Relaxed structures from a DFT study of the reaction Si-H* + HfCl4 → Si-HfCl3* + HCl (ligand exchange on a hydrogen-ended surface) on Si(100)-(2×1), with one H on each dimer atom

They can include metastable forms and reference structures, such as a clean host or a free molecule. Learned potentials proposed many of the starting structures, and made any amorphous part.

A slab (Cl4H24HfSi56), relaxed in r2SCAN+rVV10 with the first 32 atoms held:
85
Lattice="10.8715 0 0 0 10.8715 0 0 0 27.5" pbc="T T F"
H 0.806 0.806 6.005
H 6.239 0.804 6
H 1.912 1.912 6.005
H 7.35 1.914 6
H 3.524 3.524 6.005
H 8.957 3.522 6
H 4.63 4.63 6.005
H 10.068 4.632 6
H 0.804 6.239 6
H 6.242 6.242 6.005
H 7.348 7.348 6.005
H 1.914 7.35 6
H 3.522 8.957 6
H 8.959 8.959 6.005
H 4.632 10.068 6
H 10.066 10.066 6.005
Si 0 0 6.928
Si 5.436 0 6.928
Si 2.718 2.718 6.928
Si 8.154 2.718 6.928
Si 0 5.436 6.928
Si 5.436 5.436 6.928
Si 2.718 8.154 6.928
Si 8.154 8.154 6.928
Si 4.077 1.359 8.287
Si 9.513 1.359 8.287
Si 1.359 4.077 8.287
Si 6.795 4.077 8.287
Si 4.077 6.795 8.287
Si 9.513 6.795 8.287
Si 1.359 9.513 8.287
Si 6.795 9.513 8.287
Si 8.13 0.024 9.643
Si 5.461 2.693 9.643
Si 10.848 2.741 9.644
Si 8.176 5.414 9.642
Si 2.697 5.457 9.643
Si 0.022 8.132 9.644
Si 5.412 8.178 9.644
Si 2.74 10.849 9.642
Si 1.36 1.36 10.917
Si 4.08 4.073 10.916
Si 6.793 6.794 10.917
Si 9.51 9.514 10.919
Si 6.796 1.357 11.086
Si 9.509 4.077 11.083
Si 1.359 6.794 11.081
Si 4.077 9.516 11.083
Si 0 0.002 12.234
Si 2.724 2.713 12.232
Si 5.439 5.429 12.232
Si 8.151 8.154 12.234
Si 5.432 0.005 12.489
Si 8.148 2.722 12.489
Si -0.001 5.434 12.479
Si 2.719 8.154 12.478
Si 9.599 1.303 13.728
Si 4.002 1.438 13.738
Si 1.437 4 13.713
Si 6.715 4.15 13.738
Si 4.153 6.717 13.713
Si 9.435 6.867 13.721
Si 6.85 9.426 13.727
Si 1.286 9.589 13.72
Si 2.213 0.501 14.945
Si 0.528 2.212 14.946
Si 3.213 4.94 14.933
Si 7.651 5.941 14.945
Si 5.94 7.626 14.946
Si 10.378 8.647 14.942
Si 8.677 10.347 14.878
Si 4.912 3.24 14.951
H 2.561 0.12 16.343
H 0.191 2.598 16.343
H 2.831 5.321 16.325
H 8.032 5.592 16.344
H 5.555 7.963 16.343
H 10.731 8.292 16.347
H 8.302 10.722 16.293
H 5.257 2.895 16.358
Cl 8.256 2.638 17.197
Cl 5.519 10.768 17.205
Hf 7.421 0.737 18.233
Cl 8.992 10.046 18.911
Cl 6.606 1.555 20.225

A slab (Cl4H24HfSi56), relaxed in r2SCAN+rVV10 with the first 32 atoms held:
85
Lattice="10.8715 0 0 0 10.8715 0 0 0 27.5" pbc="T T F"
H 0.806 0.806 6.005
H 6.239 0.804 6
H 1.912 1.912 6.005
H 7.35 1.914 6
H 3.524 3.524 6.005
H 8.957 3.522 6
H 4.63 4.63 6.005
H 10.068 4.632 6
H 0.804 6.239 6
H 6.242 6.242 6.005
H 7.348 7.348 6.005
H 1.914 7.35 6
H 3.522 8.957 6
H 8.959 8.959 6.005
H 4.632 10.068 6
H 10.066 10.066 6.005
Si 0 0 6.928
Si 5.436 0 6.928
Si 2.718 2.718 6.928
Si 8.154 2.718 6.928
Si 0 5.436 6.928
Si 5.436 5.436 6.928
Si 2.718 8.154 6.928
Si 8.154 8.154 6.928
Si 4.077 1.359 8.287
Si 9.513 1.359 8.287
Si 1.359 4.077 8.287
Si 6.795 4.077 8.287
Si 4.077 6.795 8.287
Si 9.513 6.795 8.287
Si 1.359 9.513 8.287
Si 6.795 9.513 8.287
Si 8.129 0.022 9.644
Si 5.459 2.692 9.644
Si 10.849 2.742 9.643
Si 8.177 5.414 9.642
Si 2.694 5.457 9.643
Si 0.021 8.131 9.644
Si 5.414 8.179 9.643
Si 2.742 10.849 9.643
Si 1.363 1.363 10.916
Si 4.075 4.072 10.916
Si 6.796 6.797 10.916
Si 9.508 9.511 10.921
Si 6.791 1.354 11.087
Si 9.511 4.076 11.081
Si 1.359 6.795 11.082
Si 4.082 9.518 11.084
Si 0.001 0.003 12.225
Si 2.724 2.712 12.242
Si 5.435 5.436 12.222
Si 8.152 8.151 12.244
Si 5.432 0.003 12.502
Si 8.147 2.719 12.48
Si -0.001 5.433 12.481
Si 2.724 8.157 12.474
Si 9.594 1.296 13.718
Si 1.432 3.999 13.72
Si 6.714 4.157 13.715
Si 4.154 6.718 13.711
Si 9.437 6.861 13.732
Si 6.854 9.421 13.745
Si 1.293 9.596 13.707
Si 4.002 1.44 13.755
Si 4.924 3.252 14.948
Si 3.215 4.943 14.934
Si 10.401 8.643 14.934
Si 8.696 10.333 14.884
Si 2.199 0.507 14.953
Si 0.506 2.216 14.95
Si 7.649 5.928 14.95
Si 5.939 7.618 14.957
H 0.124 2.602 16.339
H 2.838 5.328 16.326
H 8.02 5.526 16.338
H 5.53 7.965 16.346
H 10.793 8.3 16.33
H 8.353 10.744 16.297
H 2.537 0.113 16.35
H 5.308 2.936 16.352
Cl 5.563 0.099 17.091
Cl 8.271 8.366 18.1
Hf 7.425 10.506 18.399
Cl 8.977 1.349 18.563
Cl 6.539 10.392 20.521

A slab (Cl4H24HfSi56), relaxed in r2SCAN+rVV10 with the first 32 atoms held:
85
Lattice="10.8715 0 0 0 10.8715 0 0 0 27.5" pbc="T T F"
H 0.806 0.806 6.005
H 6.239 0.804 6
H 1.912 1.912 6.005
H 7.35 1.914 6
H 3.524 3.524 6.005
H 8.957 3.522 6
H 4.63 4.63 6.005
H 10.068 4.632 6
H 0.804 6.239 6
H 6.242 6.242 6.005
H 7.348 7.348 6.005
H 1.914 7.35 6
H 3.522 8.957 6
H 8.959 8.959 6.005
H 4.632 10.068 6
H 10.066 10.066 6.005
Si 0 0 6.928
Si 5.436 0 6.928
Si 2.718 2.718 6.928
Si 8.154 2.718 6.928
Si 0 5.436 6.928
Si 5.436 5.436 6.928
Si 2.718 8.154 6.928
Si 8.154 8.154 6.928
Si 4.077 1.359 8.287
Si 9.513 1.359 8.287
Si 1.359 4.077 8.287
Si 6.795 4.077 8.287
Si 4.077 6.795 8.287
Si 9.513 6.795 8.287
Si 1.359 9.513 8.287
Si 6.795 9.513 8.287
Si 8.132 0.025 9.644
Si 5.461 2.695 9.644
Si 10.846 2.74 9.643
Si 8.176 5.412 9.643
Si 2.696 5.459 9.643
Si 0.023 8.132 9.644
Si 5.412 8.176 9.643
Si 2.74 10.849 9.642
Si 1.356 1.358 10.916
Si 4.081 4.078 10.916
Si 6.791 6.791 10.916
Si 9.514 9.517 10.921
Si 6.8 1.362 11.087
Si 9.507 4.072 11.084
Si 1.359 6.795 11.082
Si 4.078 9.514 11.082
Si 0.003 0.001 12.244
Si 2.718 2.718 12.222
Si 5.441 5.43 12.24
Si 8.151 8.154 12.226
Si 5.435 0.007 12.481
Si 8.15 2.72 12.501
Si 10.868 5.43 12.474
Si 2.72 8.155 12.481
Si 9.604 1.299 13.744
Si 3.997 1.439 13.716
Si 1.435 4 13.71
Si 4.154 6.721 13.72
Si 9.43 6.861 13.709
Si 6.858 9.432 13.72
Si 1.292 9.588 13.732
Si 6.714 4.152 13.752
Si 4.902 3.231 14.947
Si 3.211 4.939 14.933
Si 5.937 7.647 14.95
Si 10.383 8.625 14.935
Si 8.693 10.331 14.888
Si 2.225 0.504 14.95
Si 0.534 2.216 14.955
Si 7.646 5.953 14.952
H 2.624 0.133 16.339
H 0.187 2.625 16.344
H 2.826 5.316 16.325
H 8.039 5.612 16.348
H 5.551 8.028 16.339
H 10.729 8.234 16.33
H 8.289 10.676 16.303
H 5.22 2.85 16.351
Cl 8.054 2.595 17.108
Cl 10.678 10.768 18.085
Hf 8.537 0.73 18.404
Cl 6.839 10.035 18.59
Cl 8.655 1.615 20.527

A slab (Cl4H24HfSi56), relaxed in r2SCAN+rVV10 with the first 32 atoms held:
85
Lattice="10.8715 0 0 0 10.8715 0 0 0 27.5" pbc="T T F"
H 0.806 0.806 6.006
H 6.239 0.804 6
H 1.912 1.912 6.006
H 7.35 1.914 6
H 3.524 3.524 6.006
H 8.957 3.522 6
H 4.63 4.63 6.006
H 10.068 4.632 6
H 0.804 6.239 6
H 6.242 6.242 6.006
H 7.348 7.348 6.006
H 1.914 7.35 6
H 3.522 8.957 6
H 8.959 8.959 6.006
H 4.632 10.068 6
H 10.066 10.066 6.006
Si 0 0 6.928
Si 5.436 0 6.928
Si 2.718 2.718 6.928
Si 8.154 2.718 6.928
Si 0 5.436 6.928
Si 5.436 5.436 6.928
Si 2.718 8.154 6.928
Si 8.154 8.154 6.928
Si 4.077 1.359 8.287
Si 9.513 1.359 8.287
Si 1.359 4.077 8.287
Si 6.795 4.077 8.287
Si 4.077 6.795 8.287
Si 9.513 6.795 8.287
Si 1.359 9.513 8.287
Si 6.795 9.513 8.287
Si 8.132 0.025 9.645
Si 5.462 2.695 9.644
Si 10.846 2.74 9.643
Si 8.176 5.412 9.643
Si 2.696 5.459 9.643
Si 0.023 8.132 9.645
Si 5.412 8.177 9.643
Si 2.74 10.849 9.643
Si 1.357 1.358 10.916
Si 4.081 4.078 10.916
Si 6.791 6.791 10.917
Si 9.514 9.517 10.921
Si 6.8 1.362 11.088
Si 9.507 4.072 11.084
Si 1.359 6.795 11.082
Si 4.078 9.514 11.082
Si 0.003 0.001 12.242
Si 2.719 2.718 12.222
Si 5.44 5.43 12.24
Si 8.151 8.153 12.227
Si 5.435 0.007 12.481
Si 8.15 2.721 12.502
Si 10.868 5.431 12.475
Si 2.721 8.155 12.481
Si 9.605 1.299 13.742
Si 3.997 1.439 13.717
Si 1.435 4 13.709
Si 4.154 6.721 13.72
Si 9.429 6.861 13.71
Si 6.858 9.432 13.72
Si 1.293 9.588 13.729
Si 6.713 4.153 13.752
Si 2.225 0.504 14.949
Si 4.902 3.231 14.948
Si 3.211 4.938 14.933
Si 5.937 7.648 14.949
Si 10.384 8.626 14.934
Si 8.693 10.332 14.887
Si 0.536 2.216 14.953
Si 7.645 5.953 14.953
H 2.622 0.131 16.338
H 0.191 2.624 16.343
H 2.824 5.315 16.325
H 8.036 5.61 16.35
H 5.55 8.029 16.338
H 10.732 8.237 16.33
H 8.286 10.678 16.301
H 5.222 2.85 16.351
Cl 8.061 2.612 17.071
Cl 10.648 10.775 18.109
Hf 8.511 0.759 18.395
Cl 6.796 10.082 18.571
Cl 8.604 1.671 20.507

A slab (Cl3H23HfSi56), relaxed in r2SCAN+rVV10 with the first 32 atoms held:
83
Lattice="10.8715 0 0 0 10.8715 0 0 0 27.5" pbc="T T F"
H 0.806 0.806 6.005
H 6.239 0.804 6
H 1.912 1.912 6.005
H 7.35 1.914 6
H 3.524 3.524 6.005
H 8.957 3.522 6
H 4.63 4.63 6.005
H 10.068 4.632 6
H 0.804 6.239 6
H 6.242 6.242 6.005
H 7.348 7.348 6.005
H 1.914 7.35 6
H 3.522 8.957 6
H 8.959 8.959 6.005
H 4.632 10.068 6
H 10.066 10.066 6.005
Si 0 0 6.928
Si 5.436 0 6.928
Si 2.718 2.718 6.928
Si 8.154 2.718 6.928
Si 0 5.436 6.928
Si 5.436 5.436 6.928
Si 2.718 8.154 6.928
Si 8.154 8.154 6.928
Si 4.077 1.359 8.287
Si 9.513 1.359 8.287
Si 1.359 4.077 8.287
Si 6.795 4.077 8.287
Si 4.077 6.795 8.287
Si 9.513 6.795 8.287
Si 1.359 9.513 8.287
Si 6.795 9.513 8.287
Si 8.131 0.023 9.646
Si 5.46 2.693 9.643
Si 10.848 2.741 9.642
Si 8.178 5.41 9.642
Si 2.693 5.461 9.644
Si 0.02 8.134 9.644
Si 5.413 8.177 9.642
Si 2.744 10.848 9.643
Si 1.362 1.361 10.913
Si 4.078 4.076 10.912
Si 6.793 6.792 10.913
Si 9.511 9.514 10.924
Si 6.795 1.359 11.088
Si 9.511 4.073 11.085
Si 1.355 6.799 11.083
Si 4.081 9.514 11.086
Si 0.004 0.005 12.232
Si 2.72 2.719 12.227
Si 5.435 5.434 12.227
Si 8.149 8.149 12.233
Si 5.436 0.004 12.493
Si 8.15 2.718 12.492
Si 10.867 5.438 12.482
Si 2.716 8.158 12.482
Si 9.599 1.285 13.727
Si 3.998 1.441 13.729
Si 1.437 4.005 13.713
Si 6.713 4.157 13.728
Si 4.15 6.717 13.713
Si 9.422 6.864 13.727
Si 6.869 9.426 13.728
Si 1.29 9.603 13.727
Si 0.511 2.228 14.945
Si 4.921 3.233 14.945
Si 3.219 4.935 14.937
Si 5.927 7.643 14.945
Si 10.36 8.666 14.917
Si 2.211 0.52 14.956
Si 7.635 5.942 14.956
Si 8.644 10.382 14.963
H 2.601 0.139 16.345
H 0.127 2.637 16.327
H 5.29 2.864 16.342
H 2.837 5.317 16.329
H 8.016 5.553 16.345
H 5.519 8.026 16.328
H 10.741 8.284 16.314
Hf 8.595 10.448 17.607
Cl 7.041 1.152 18.231
Cl 10.723 0.177 18.265
Cl 7.975 8.325 18.262

A slab (Cl3H23HfSi56), relaxed in r2SCAN+rVV10 with the first 32 atoms held:
83
Lattice="10.8715 0 0 0 10.8715 0 0 0 27.5" pbc="T T F"
H 0.806 0.806 6.005
H 6.239 0.804 6
H 1.912 1.912 6.005
H 7.35 1.914 6
H 3.524 3.524 6.005
H 8.957 3.522 6
H 4.63 4.63 6.005
H 10.068 4.632 6
H 0.804 6.239 6
H 6.242 6.242 6.005
H 7.348 7.348 6.005
H 1.914 7.35 6
H 3.522 8.957 6
H 8.959 8.959 6.005
H 4.632 10.068 6
H 10.066 10.066 6.005
Si 0 0 6.928
Si 5.436 0 6.928
Si 2.718 2.718 6.928
Si 8.154 2.718 6.928
Si 0 5.436 6.928
Si 5.436 5.436 6.928
Si 2.718 8.154 6.928
Si 8.154 8.154 6.928
Si 4.077 1.359 8.287
Si 9.513 1.359 8.287
Si 1.359 4.077 8.287
Si 6.795 4.077 8.287
Si 4.077 6.795 8.287
Si 9.513 6.795 8.287
Si 1.359 9.513 8.287
Si 6.795 9.513 8.287
Si 8.13 0.024 9.645
Si 5.46 2.694 9.644
Si 10.847 2.74 9.642
Si 8.177 5.412 9.644
Si 2.695 5.46 9.644
Si 0.021 8.133 9.644
Si 5.412 8.176 9.643
Si 2.746 10.847 9.641
Si 1.364 1.36 10.908
Si 4.08 4.078 10.916
Si 6.792 6.793 10.918
Si 9.511 9.514 10.921
Si 6.796 1.36 11.088
Si 9.508 4.072 11.085
Si 1.357 6.797 11.083
Si 4.08 9.513 11.086
Si 0.011 -0.001 12.226
Si 2.716 2.72 12.224
Si 5.439 5.431 12.237
Si 8.146 8.157 12.234
Si 5.436 0.005 12.491
Si 8.151 2.716 12.497
Si 10.865 5.437 12.477
Si 2.718 8.156 12.482
Si 9.6 1.273 13.717
Si 3.992 1.441 13.72
Si 1.431 4.005 13.712
Si 6.714 4.15 13.744
Si 4.152 6.719 13.718
Si 9.422 6.866 13.716
Si 6.866 9.434 13.736
Si 1.287 9.594 13.726
Si 2.213 0.512 14.948
Si 0.512 2.217 14.936
Si 4.905 3.232 14.944
Si 3.211 4.938 14.935
Si 10.363 8.651 14.924
Si 7.641 5.946 14.955
Si 5.932 7.645 14.951
Si 8.656 10.37 14.968
H 2.606 0.138 16.338
H 0.131 2.612 16.325
H 5.239 2.853 16.346
H 2.827 5.316 16.327
H 8.031 5.582 16.349
H 5.538 8.017 16.341
H 10.742 8.244 16.31
Hf 8.595 0.224 17.518
Cl 7.883 2.415 17.566
Cl 10.765 10.867 18.268
Cl 7.143 9.64 18.549

A slab (Cl3H23HfSi56), relaxed in r2SCAN+rVV10 with the first 32 atoms held:
83
Lattice="10.8715 0 0 0 10.8715 0 0 0 27.5" pbc="T T F"
H 0.806 0.806 6.005
H 6.239 0.804 6
H 1.912 1.912 6.005
H 7.35 1.914 6
H 3.524 3.524 6.005
H 8.957 3.522 6
H 4.63 4.63 6.005
H 10.068 4.632 6
H 0.804 6.239 6
H 6.242 6.242 6.005
H 7.348 7.348 6.005
H 1.914 7.35 6
H 3.522 8.957 6
H 8.959 8.959 6.005
H 4.632 10.068 6
H 10.066 10.066 6.005
Si 0 0 6.928
Si 5.436 0 6.928
Si 2.718 2.718 6.928
Si 8.154 2.718 6.928
Si 0 5.436 6.928
Si 5.436 5.436 6.928
Si 2.718 8.154 6.928
Si 8.154 8.154 6.928
Si 4.077 1.359 8.287
Si 9.513 1.359 8.287
Si 1.359 4.077 8.287
Si 6.795 4.077 8.287
Si 4.077 6.795 8.287
Si 9.513 6.795 8.287
Si 1.359 9.513 8.287
Si 6.795 9.513 8.287
Si 8.129 0.024 9.643
Si 5.46 2.693 9.642
Si 10.848 2.741 9.645
Si 8.177 5.411 9.643
Si 2.695 5.458 9.644
Si 0.022 8.132 9.642
Si 5.412 8.177 9.645
Si 2.743 10.848 9.643
Si 1.362 1.36 10.917
Si 4.079 4.074 10.916
Si 6.794 6.792 10.915
Si 9.511 9.514 10.916
Si 6.793 1.359 11.086
Si 9.51 4.076 11.086
Si 1.358 6.797 11.081
Si 4.078 9.516 11.087
Si 10.87 0.002 12.229
Si 2.723 2.716 12.233
Si 5.437 5.432 12.231
Si 8.152 8.153 12.228
Si 5.437 0.004 12.493
Si 8.149 2.717 12.49
Si 10.869 5.44 12.481
Si 2.713 8.157 12.482
Si 9.589 1.279 13.722
Si 4.001 1.437 13.738
Si 1.434 4.004 13.714
Si 6.716 4.153 13.732
Si 4.151 6.72 13.715
Si 9.432 6.876 13.724
Si 6.877 9.434 13.722
Si 1.276 9.595 13.724
Si 2.204 0.51 14.944
Si 0.51 2.215 14.933
Si 4.915 3.242 14.947
Si 3.214 4.94 14.936
Si 7.647 5.944 14.943
Si 5.942 7.64 14.934
Si 10.359 8.666 14.947
Si 8.648 10.378 14.985
H 2.554 0.131 16.344
H 0.156 2.599 16.33
H 2.835 5.32 16.329
H 8.024 5.585 16.341
H 5.562 7.991 16.333
H 10.748 8.279 16.334
H 5.274 2.893 16.351
Hf 7.772 0.321 17.367
Cl 5.499 10.818 17.395
Cl 8.25 2.57 17.497
Cl 8.894 9.938 18.935

A slab (Cl3H23HfSi56), relaxed in r2SCAN+rVV10 with the first 32 atoms held:
83
Lattice="10.8715 0 0 0 10.8715 0 0 0 27.5" pbc="T T F"
H 0.806 0.806 6.006
H 6.239 0.804 6
H 1.912 1.912 6.006
H 7.35 1.914 6
H 3.524 3.524 6.006
H 8.957 3.522 6
H 4.63 4.63 6.006
H 10.068 4.632 6
H 0.804 6.239 6
H 6.242 6.242 6.006
H 7.348 7.348 6.006
H 1.914 7.35 6
H 3.522 8.957 6
H 8.959 8.959 6.006
H 4.632 10.068 6
H 10.066 10.066 6.006
Si 0 0 6.928
Si 5.436 0 6.928
Si 2.718 2.718 6.928
Si 8.154 2.718 6.928
Si 0 5.436 6.928
Si 5.436 5.436 6.928
Si 2.718 8.154 6.928
Si 8.154 8.154 6.928
Si 4.077 1.359 8.287
Si 9.513 1.359 8.287
Si 1.359 4.077 8.287
Si 6.795 4.077 8.287
Si 4.077 6.795 8.287
Si 9.513 6.795 8.287
Si 1.359 9.513 8.287
Si 6.795 9.513 8.287
Si 8.13 0.024 9.646
Si 5.46 2.694 9.643
Si 10.848 2.741 9.643
Si 8.178 5.41 9.643
Si 2.693 5.461 9.644
Si 0.02 8.134 9.644
Si 5.413 8.177 9.643
Si 2.744 10.848 9.643
Si 1.362 1.361 10.913
Si 4.077 4.076 10.913
Si 6.793 6.792 10.913
Si 9.511 9.514 10.924
Si 6.795 1.359 11.088
Si 9.511 4.074 11.085
Si 1.355 6.799 11.084
Si 4.08 9.514 11.086
Si 0.005 0.006 12.232
Si 2.72 2.719 12.228
Si 5.435 5.433 12.227
Si 8.148 8.15 12.232
Si 5.436 0.004 12.493
Si 8.151 2.718 12.493
Si 10.867 5.437 12.482
Si 2.716 8.158 12.482
Si 9.6 1.286 13.727
Si 3.997 1.441 13.729
Si 1.437 4.004 13.713
Si 6.713 4.157 13.729
Si 4.15 6.717 13.713
Si 9.422 6.864 13.726
Si 6.868 9.426 13.728
Si 1.29 9.604 13.726
Si 0.511 2.227 14.945
Si 4.921 3.233 14.945
Si 3.219 4.935 14.937
Si 5.926 7.643 14.945
Si 10.36 8.665 14.915
Si 2.212 0.519 14.956
Si 7.635 5.943 14.956
Si 8.644 10.382 14.96
H 2.6 0.138 16.345
H 0.128 2.635 16.328
H 5.29 2.864 16.342
H 2.837 5.318 16.328
H 8.015 5.555 16.346
H 5.517 8.025 16.327
H 10.74 8.284 16.312
Hf 8.591 10.444 17.602
Cl 7.036 1.152 18.216
Cl 10.721 0.169 18.256
Cl 7.964 8.325 18.262

A slab (Cl3H23HfSi56), relaxed in r2SCAN+rVV10 with the first 32 atoms held:
83
Lattice="10.8715 0 0 0 10.8715 0 0 0 27.5" pbc="T T F"
H 0.806 0.806 6.005
H 6.239 0.804 6
H 1.912 1.912 6.005
H 7.35 1.914 6
H 3.524 3.524 6.005
H 8.957 3.522 6
H 4.63 4.63 6.005
H 10.068 4.632 6
H 0.804 6.239 6
H 6.242 6.242 6.005
H 7.348 7.348 6.005
H 1.914 7.35 6
H 3.522 8.957 6
H 8.959 8.959 6.005
H 4.632 10.068 6
H 10.066 10.066 6.005
Si 0 0 6.928
Si 5.436 0 6.928
Si 2.718 2.718 6.928
Si 8.154 2.718 6.928
Si 0 5.436 6.928
Si 5.436 5.436 6.928
Si 2.718 8.154 6.928
Si 8.154 8.154 6.928
Si 4.077 1.359 8.287
Si 9.513 1.359 8.287
Si 1.359 4.077 8.287
Si 6.795 4.077 8.287
Si 4.077 6.795 8.287
Si 9.513 6.795 8.287
Si 1.359 9.513 8.287
Si 6.795 9.513 8.287
Si 8.131 0.024 9.645
Si 5.46 2.694 9.643
Si 10.848 2.74 9.642
Si 8.177 5.411 9.643
Si 2.694 5.461 9.644
Si 0.02 8.133 9.644
Si 5.412 8.177 9.643
Si 2.745 10.847 9.642
Si 1.363 1.359 10.91
Si 4.078 4.077 10.914
Si 6.792 6.793 10.916
Si 9.511 9.514 10.923
Si 6.795 1.36 11.088
Si 9.509 4.072 11.084
Si 1.356 6.798 11.083
Si 4.081 9.514 11.086
Si 0.009 0.001 12.23
Si 2.717 2.72 12.225
Si 5.438 5.431 12.232
Si 8.146 8.155 12.234
Si 5.437 0.004 12.493
Si 8.151 2.716 12.495
Si 10.865 5.437 12.479
Si 2.717 8.157 12.482
Si 9.601 1.278 13.72
Si 3.994 1.442 13.722
Si 1.433 4.005 13.714
Si 6.714 4.153 13.737
Si 4.151 6.718 13.713
Si 9.42 6.864 13.718
Si 6.868 9.432 13.736
Si 1.289 9.598 13.729
Si 0.509 2.223 14.942
Si 4.912 3.233 14.944
Si 3.215 4.937 14.935
Si 5.929 7.643 14.947
Si 10.361 8.654 14.921
Si 2.213 0.517 14.952
Si 7.639 5.945 14.956
Si 8.655 10.376 14.967
H 2.612 0.142 16.339
H 0.119 2.623 16.327
H 5.261 2.86 16.343
H 2.833 5.319 16.327
H 8.025 5.571 16.349
H 5.523 8.015 16.333
H 10.737 8.249 16.31
Hf 8.638 10.785 17.585
Cl 7.551 1.907 17.959
Cl 10.857 0.025 18.207
Cl 7.53 8.979 18.481
